Relaxed surfaces of Rb6SBr4 (R-3c)

Miller indices refer to the conventional cell with roughly a = 13.3 Å, c = 16.9 Å. A slab's termination, or an adsorbate's site, needn't be the most stable one. Unless it was free, the lattice is the bulk crystal's, which may come from another functional.

A (11-20) slab (16 Br, 24 Rb and 4 S atoms), relaxed in r2SCAN+rVV10:
44
Lattice="9.5226 0 0 0.4465 13.6166 0 0 0 27.5792" pbc="T T F"
Br 1.408 0.78 8.143
Br 3.577 6.029 8.143
Rb 1.057 8.628 8.127
Rb 4.374 11.797 8.127
Rb 4.257 2.734 8.978
Rb 0.728 4.074 8.978
Br 7.477 10.212 8.976
Rb 6.577 6.882 9.578
Rb 8.377 13.542 9.578
S 4.923 0.018 10.307
S 9.584 6.791 10.307
Br 7.254 3.404 10.39
Br 2.715 10.212 10.646
Rb 2.972 6.879 11.42
Rb 2.459 13.546 11.42
Rb 9.176 9.365 11.991
Rb 5.777 11.06 11.991
Br 2.492 3.404 12.145
Rb 5.646 1.669 12.809
Rb 8.862 5.139 12.809
Br 6.111 7.617 13.015
Br 8.842 12.808 13.015
Br 1.35 7.617 14.564
Br 4.081 12.808 14.564
Rb 0.884 1.669 14.77
Rb 4.1 5.139 14.77
Br 7.254 3.404 15.434
Rb 4.415 9.365 15.588
Rb 1.016 11.06 15.588
Rb 7.733 6.879 16.16
Rb 7.221 13.546 16.16
Br 7.477 10.212 16.933
Br 2.492 3.404 17.189
S 0.161 0.018 17.272
S 4.823 6.791 17.272
Rb 1.816 6.882 18.001
Rb 3.615 13.542 18.001
Rb 9.018 2.734 18.601
Rb 5.489 4.074 18.601
Br 2.715 10.212 18.604
Br 6.169 0.78 19.436
Br 8.338 6.029 19.436
Rb 5.819 8.628 19.452
Rb 9.135 11.797 19.452

A (10-11) slab (16 Br, 24 Rb and 4 S atoms), relaxed in r2SCAN+rVV10 with the first 26 atoms held:
44
Lattice="9.5226 0 0 -0.2232 9.52 0 0 0 36.0046" pbc="T T F"
Rb 0.336 0.941 12.709
Br 7.834 3.927 13.244
Br 1.823 7.522 13.244
Rb 4.801 5.881 13.778
Br 3.072 2.788 14.409
Rb 8.366 7.024 14.896
Rb 6.157 1.151 15.051
S 9.076 0.436 15.623
Rb 2.25 9.242 16.195
Rb 0.04 3.368 16.35
Br 5.334 7.604 16.837
Rb 3.605 4.511 17.467
Br 6.584 2.871 18.002
Br 0.573 6.465 18.002
Rb 8.07 9.451 18.537
Br 1.823 1.732 19.167
Rb 7.011 5.86 19.654
Rb 3.309 8.207 19.81
S 4.092 5.305 20.382
Rb 4.874 2.403 20.953
Rb 1.172 4.75 21.109
Br 6.361 8.878 21.596
Rb 0.113 1.159 22.226
Br 7.611 4.145 22.761
Br 1.599 7.74 22.761
Rb 4.578 6.099 23.296
Rb 3.163 4.066 8.014
Br 0.736 6.129 8.734
Br 2.229 1.546 9.954
Rb 3.232 7.948 10.21
Rb 7.464 6.154 10.473
S 4.553 5.117 10.575
Rb 5.151 2.252 11.562
Rb 1.583 4.507 11.645
Br 6.362 8.731 12.301
Br 2.826 2.938 23.681
Rb 7.983 7.392 24.344
Rb 6.08 1.668 24.53
S 9.008 0.683 25.4
Rb 2.48 0.069 25.486
Rb 0.026 3.717 25.63
Br 5.145 8.17 26.055
Br 6.573 3.751 27.128
Rb 7.3 0.613 27.973

A (10-10) slab (24 Br, 36 Rb and 6 S atoms), relaxed in r2SCAN+rVV10 with the first 26 atoms held:
66
Lattice="13.3082 0 0 0 16.8758 0 0 0 28.163" pbc="T T F"
Rb 1.529 4.627 12.15
Rb 5.125 6.623 12.171
Rb 11.779 13.065 12.15
Rb 8.183 15.061 12.171
Rb 5.746 1.815 12.53
Rb 7.562 10.252 12.53
Br 9.167 1.406 13.571
Br 4.142 9.844 13.571
Rb 10.871 4.627 13.723
Rb 2.437 13.065 13.723
S 0 2.813 14.082
Br 0 7.032 14.082
Br 8.283 7.032 14.082
S 0 11.251 14.082
Br 0 15.469 14.082
Br 5.025 15.469 14.082
Rb 2.437 0.998 14.44
Rb 10.871 9.436 14.44
Br 4.142 4.219 14.592
Br 9.167 12.657 14.592
Rb 7.562 3.811 15.633
Rb 5.746 12.249 15.633
Rb 11.779 0.998 16.013
Rb 5.125 7.44 15.992
Rb 1.529 9.436 16.013
Rb 8.183 15.878 15.992
Rb 5.331 6.497 8.176
Rb 7.977 14.935 8.176
Rb 4.69 2.101 8.647
Rb 8.618 10.539 8.647
S 6.524 0.038 9.896
Br 2.645 7.115 9.915
S 6.784 8.476 9.896
Br 10.663 15.552 9.915
Rb 9.129 1.839 10.134
Rb 4.179 10.277 10.134
Br 6.658 4.261 10.261
Br 6.65 12.699 10.261
Br 11.499 4.16 10.367
Br 1.809 12.598 10.367
Rb 9.291 6.695 10.726
Rb 4.017 15.133 10.726
Br 2.65 1.431 11.035
Br 10.658 9.868 11.035
Rb 12.611 0.975 11.697
Rb 0.697 9.413 11.697
Rb 0.697 4.651 16.466
Rb 12.611 13.089 16.466
Br 10.658 4.195 17.128
Br 2.65 12.633 17.128
Rb 9.291 7.368 17.437
Rb 4.017 15.806 17.437
Br 1.809 1.465 17.796
Br 11.499 9.903 17.796
Br 6.65 1.365 17.902
Br 6.658 9.802 17.902
Rb 4.179 3.786 18.029
Rb 9.129 12.224 18.029
Br 2.645 6.949 18.248
Br 10.663 15.387 18.248
S 6.784 5.588 18.267
S 6.524 14.025 18.267
Rb 8.618 3.524 19.516
Rb 4.69 11.962 19.516
Rb 5.331 7.566 19.987
Rb 7.977 16.004 19.987

A (21-31) slab (24 Br, 36 Rb and 6 S atoms), relaxed in r2SCAN+rVV10 with the first 35 atoms held:
66
Lattice="9.5226 0 0 0.6697 21.4814 0 0 0 31.0791" pbc="T T F"
Rb 4.202 1.513 12.168
Br 7.923 21.1 12.401
Br 1.466 3.922 12.873
Br 8.727 9.315 12.917
S 0.67 17.359 12.895
Br 2.939 13.618 13.39
Rb 5.99 11.724 13.623
Rb 3.589 17.184 13.793
Br 3.162 20.596 13.95
Rb 7.904 2.738 14.175
Rb 4.498 5.302 14.357
Br 3.965 8.81 14.466
Rb 9.41 15.011 14.693
Rb 0.933 6.821 14.852
S 4.985 2.351 15.004
Rb 9.706 19.362 15.156
Rb 1.229 11.173 15.315
Br 6.673 17.373 15.542
Rb 6.141 20.882 15.651
Rb 2.065 1.964 15.833
Br 7.477 5.588 16.059
Rb 7.05 9 16.215
Rb 4.648 14.459 16.386
Br 7.7 12.566 16.619
Br 8.503 0.78 17.135
S 0.446 8.824 17.113
Br 1.912 16.869 17.091
Br 2.715 5.083 17.607
Rb 5.767 3.19 17.841
Rb 3.366 8.649 18.011
Br 2.939 12.061 18.168
Rb 8.35 15.685 18.393
Rb 4.944 18.248 18.575
Br 3.742 0.276 18.684
Rb 9.186 6.476 18.911
Rb 3.65 10.162 7.898
Br 1.671 12.582 8.888
Br 1.893 8.011 9.651
Rb 8.352 11.125 10.101
Rb 4.74 13.873 10.252
Br 4.142 17.241 10.44
S 5.295 10.766 10.451
Rb 1.194 15.325 10.685
Rb 9.191 6.124 11.173
Rb 1.462 19.814 11.222
Rb 4.997 7.756 11.318
Br 6.264 4.655 11.491
Rb 2.363 10.619 11.71
Br 7.707 14.083 11.897
Rb 7.165 17.741 12.091
Rb 1.423 19.875 19.052
Rb 9.392 10.947 19.294
S 5.394 15.272 19.285
Br 6.488 9.015 19.547
Rb 1.135 2.643 19.723
Rb 5.943 12.268 19.754
Rb 2.404 15.004 20.017
Br 7.92 18.647 20.345
Rb 7.244 0.64 20.376
Br 7.684 3.894 20.506
Br 8.913 13.855 21.209
S 0.536 0.186 21.654
Br 3.403 17.925 21.754
Rb 6.398 16.11 22.003
Rb 4.154 21.181 22.013
Rb 10.03 19.029 22.949

A (12-32) slab (24 Br, 36 Rb and 6 S atoms), relaxed in r2SCAN+rVV10 with the first 28 atoms held:
66
Lattice="13.6239 0 0 0.3121 16.3612 0 0 0 27.6602" pbc="T T F"
Rb 5.423 1.683 11.821
Rb 0.519 7.97 11.801
Br 3.796 6.92 11.895
Br 3.952 15.101 11.895
Rb 2.013 3.977 11.969
Rb 7.229 14.051 11.988
Br 7.998 4.199 12.409
Rb 9.712 1.035 12.476
Br 10.764 13.776 12.842
Rb 0.675 14.673 12.858
Rb 8.981 10.71 13.004
Rb 4.692 9.881 13.406
Br 1.342 11.055 13.356
S 7.124 0.124 13.83
S 7.28 8.305 13.83
Br 13.218 5.554 14.304
Rb 9.868 6.728 14.255
Rb 5.579 5.899 14.656
Rb 0.261 1.936 14.802
Br 3.796 2.833 14.818
Rb 4.848 15.574 15.184
Br 6.562 12.41 15.251
Rb 7.331 2.558 15.672
Rb 12.547 12.632 15.691
Br 10.608 1.508 15.765
Br 10.764 9.689 15.765
Rb 9.137 14.926 15.839
Rb 0.417 8.639 15.859
Br 9.994 4.837 8.143
Rb 12.101 7.521 8.217
Rb 12.865 3.082 8.262
Rb 2.911 6.532 8.718
Br 1.179 9.503 8.855
Rb 7.249 3.344 9.016
Br 3.854 3.106 9.108
Rb 2.049 0.065 9.367
Br 7.978 0.233 9.631
S 0.499 13.993 9.724
Rb 11.373 15.278 9.686
S 0.244 5.476 9.773
Rb 3.039 12.107 10.111
Br 6.328 10.999 10.616
Rb 12.67 11.422 10.705
Rb 7.215 7.6 10.884
Br 10.771 8.408 11.186
Br 13 1.54 11.393
Rb 11.28 4.86 11.398
Rb 3.28 11.75 16.262
Br 1.56 15.069 16.267
Br 3.789 8.201 16.474
Rb 7.345 9.01 16.776
Rb 1.89 5.187 16.955
Br 8.232 5.61 17.045
Rb 11.521 4.502 17.549
S 0.437 2.616 17.936
S 0.693 11.133 17.888
Br 6.27 0.015 18.029
Rb 3.187 1.332 17.975
Rb 12.199 0.183 18.293
Rb 7.311 13.265 18.644
Br 10.706 13.503 18.552
Br 13.381 7.106 18.805
Rb 11.649 10.077 18.942
Rb 2.459 9.088 19.443
Rb 1.695 13.528 19.398
Br 4.566 11.773 19.517
